Relaxed structures: In0.1875Al0.8125As/GaAs0.0625Sb0.9375 on InP(001)

Each layer is strained to the substrate's lattice, and an alloy is one quasirandom cell.

A superlattice of the two layers (Al20As26Ga24In4Sb22), relaxed in r2SCAN:
96
Lattice="8.3226 0 0 0 8.3226 0 0 0 35.5582" pbc="T T T"
Al 4.158 0 0.702
In 8.32 0 0.724
Al 0.025 4.161 0.704
Al 4.136 4.161 0.656
As 6.216 4.161 2.045
As 2.106 4.161 2.09
As 2.193 0 2.176
As 6.124 0 2.171
Al 2.132 2.095 3.488
Al 6.188 2.103 3.472
Al 2.132 6.228 3.488
Al 6.188 6.22 3.472
As 8.318 2.084 4.724
As 8.318 6.239 4.724
As 4.164 2.095 4.931
As 4.164 6.228 4.931
Al 4.163 0 6.315
In 8.32 0 6.306
Al 4.162 4.161 6.312
In 8.321 4.161 6.311
As 2.179 0 7.795
As 6.143 0 7.796
As 2.192 4.161 7.774
As 6.13 4.161 7.774
Al 2.131 2.096 9.139
Al 6.192 2.095 9.135
Al 2.131 6.226 9.139
Al 6.192 6.228 9.135
As 8.32 2.18 10.411
As 8.32 6.143 10.411
As 4.165 2.083 10.572
As 4.165 6.24 10.572
In -0.001 0 11.885
Al 4.163 0 11.935
Al 4.169 4.161 11.944
Al 8.316 4.161 11.888
As 2.069 4.161 13.279
As 6.255 4.161 13.319
As 2.168 0 13.366
As 6.156 0 13.373
Al 2.09 2.098 14.673
Al 6.233 2.079 14.706
Al 2.09 6.224 14.673
Al 6.233 6.244 14.706
As 0.018 2.062 16.035
As 0.018 6.26 16.035
As 4.144 2.083 16.059
As 4.144 6.24 16.059
Ga 0.007 4.161 17.377
Ga 4.155 4.161 17.413
Ga 0.084 0 17.461
Ga 4.082 0 17.46
As 2.082 0 18.935
Sb 6.244 0 18.96
Sb 2.072 4.161 18.964
Sb 6.251 4.161 18.96
Ga 2.078 1.979 20.43
Ga 2.078 6.344 20.43
Ga 6.245 2.079 20.525
Ga 6.245 6.243 20.525
Sb 0.022 2.062 22.061
Sb 4.14 2.064 22.057
Sb 0.022 6.261 22.061
Sb 4.14 6.259 22.057
Ga 0.017 4.161 23.628
Ga 4.145 4.161 23.627
Ga -0.001 0 23.653
Ga 4.162 0 23.65
Sb 2.079 0 25.22
Sb 6.243 0 25.22
Sb 2.081 4.161 25.224
Sb 6.243 4.161 25.221
Ga 2.079 2.078 26.793
Ga 6.245 2.064 26.814
Ga 2.079 6.244 26.793
Ga 6.245 6.259 26.814
Sb 0.015 2.06 28.389
Sb 4.146 2.051 28.379
Sb 0.015 6.263 28.389
Sb 4.146 6.272 28.379
Ga 4.162 4.161 29.894
Ga 8.321 4.161 29.929
Ga 0.093 0 30.021
Ga 4.072 0 30.023
As 2.081 0 31.505
Sb 6.245 0 31.516
Sb 2.098 4.161 31.471
Sb 6.224 4.161 31.482
Ga 2.095 2 32.973
Ga 2.095 6.323 32.973
Ga 6.226 2.092 33.07
Ga 6.226 6.231 33.07
Sb 4.135 2.059 34.625
Sb 0.025 2.151 34.569
Sb 0.025 6.172 34.569
Sb 4.135 6.263 34.625
